Relaxed structures from a DFT study of 4H-SiC (P63mc) with Sn on 2.78% of the Si sites (1.3×10²¹ cm⁻³); periodic array of neutral dopants, site beside 4 C (hexagonal), at the undoped r2SCAN lattice

They can include metastable forms, forms that only their symmetry keeps from distorting, and reference structures, such as a clean host or a free molecule. Many lattices were held, and may come from another functional.

A doped cell (36 C, 35 Si and 1 Sn atoms), relaxed in r2SCAN on the undoped crystal's lattice:
72
Lattice="9.2335 0 0 -4.6167 7.9964 0 0 0 10.0772" pbc="T T T"
Sn 0 0 0.015
C 3.073 -0.001 1.888
C 6.16 -0.001 1.888
C -1.536 2.662 1.888
C 1.536 2.662 1.888
C 4.617 2.665 1.887
C -3.08 5.335 1.888
C 0 5.331 1.88
C 3.08 5.335 1.888
C 0 0 2.1
Si 3.078 1.777 2.52
Si 6.155 1.777 2.52
Si -1.538 4.443 2.514
Si 1.538 4.443 2.514
Si 4.617 4.442 2.52
Si 0 7.107 2.514
Si 0 1.795 2.57
Si -3.062 7.099 2.57
Si 3.062 7.099 2.57
C 0 1.792 4.449
C 3.077 1.777 4.414
C 6.156 1.777 4.414
C -1.537 4.444 4.403
C 1.537 4.444 4.403
C 4.617 4.443 4.414
C -3.065 7.101 4.449
C 0 7.106 4.403
C 3.065 7.101 4.449
Si -1.542 2.675 5.04
Si 1.542 2.675 5.04
Si 4.617 2.665 5.039
Si -3.071 5.323 5.04
Si 0 5.331 5.031
Si 3.071 5.323 5.04
Si -1.529 7.994 5.04
Si 1.529 7.994 5.04
Si 0 0 5.054
C -1.542 2.677 6.915
C 1.542 2.677 6.915
C 4.617 2.665 6.931
C -3.069 5.322 6.915
C 0 5.331 6.921
C 3.069 5.322 6.915
C -1.527 7.994 6.915
C 1.527 7.994 6.915
C 0 0 6.952
Si 1.567 0.905 7.53
Si 7.666 0.905 7.53
Si 4.617 6.187 7.53
Si 4.617 0.888 7.56
Si 0 3.554 7.551
Si 3.077 3.554 7.56
Si 6.156 3.554 7.56
Si -1.539 6.219 7.551
Si 1.539 6.219 7.551
C 1.691 0.976 9.387
C 7.543 0.976 9.387
C 0 3.55 9.448
C 4.617 6.044 9.387
C -1.542 6.221 9.448
C 1.542 6.221 9.448
C 4.617 0.888 9.454
C 3.078 3.554 9.454
C 6.156 3.554 9.454
Si 3.106 0.007 10.071
Si 6.127 0.007 10.071
Si 1.559 2.687 10.071
Si 4.617 2.665 10.076
Si 7.674 2.687 10.071
Si 0 5.331 10.07
Si 3.069 5.303 10.071
Si 6.164 5.303 10.071

A doped cell (36 C, 35 Si and 1 Sn atoms), relaxed in r2SCAN on the undoped crystal's lattice:
72
Lattice="9.2335 0 0 -4.6167 7.9964 0 0 0 10.0772" pbc="T T T"
Si 3.079 0.003 -0.001
Si -1.538 2.666 0.005
Si 1.543 2.663 -0.001
Si 4.614 2.664 -0.001
Si -3.076 5.33 0.006
Si 0 5.33 0.005
C 0.152 0.087 1.824
C 6.006 0.087 1.824
C 3.079 5.156 1.824
C 3.079 0.001 1.887
C 1.541 2.664 1.887
C 4.616 2.664 1.887
C 7.695 2.662 1.895
C 0.003 5.332 1.895
C 6.154 5.332 1.895
Si 0.025 1.796 2.516
Si 3.078 1.777 2.517
Si 6.133 1.796 2.516
Si -1.538 4.442 2.524
Si 1.535 4.412 2.516
Si 4.623 4.412 2.516
Si -3.048 7.118 2.516
Si -0.028 7.118 2.516
Sn 3.079 7.107 2.534
C 0.001 1.772 4.416
C 3.079 1.777 4.412
C 6.156 1.772 4.416
C -1.538 4.442 4.419
C 1.544 4.445 4.416
C 4.613 4.445 4.416
C -3.081 7.11 4.416
C 0.005 7.11 4.416
C 3.079 7.108 4.624
Si 3.079 0 5.037
Si -1.538 2.663 5.04
Si 1.54 2.665 5.037
Si 4.617 2.665 5.037
Si -3.079 5.331 5.04
Si 0.002 5.332 5.04
Si 0.016 0.009 5.092
Si 6.141 0.009 5.091
Si 3.079 5.313 5.092
C -1.538 2.664 6.93
C 1.538 2.666 6.921
C 4.618 2.666 6.92
C -3.078 5.331 6.93
C 0.001 5.331 6.929
C -1.538 7.995 6.921
C 0.015 0.008 6.964
C 6.143 0.008 6.964
C 3.079 5.315 6.964
Si 1.553 0.896 7.561
Si 4.605 0.896 7.561
Si 7.695 0.892 7.573
Si 3.079 3.539 7.56
Si 0.001 3.553 7.559
Si 6.156 3.553 7.559
Si -1.538 6.22 7.56
Si 1.536 6.217 7.572
Si 4.621 6.217 7.572
C 1.557 0.899 9.435
C 4.6 0.898 9.436
C 3.079 3.533 9.435
C 7.695 0.889 9.464
C 0.002 3.553 9.455
C 6.155 3.553 9.455
C -1.538 6.22 9.456
C 1.539 6.219 9.464
C 4.618 6.219 9.464
Si 0.029 0.016 10.05
Si 6.129 0.016 10.05
Si 3.079 5.299 10.05
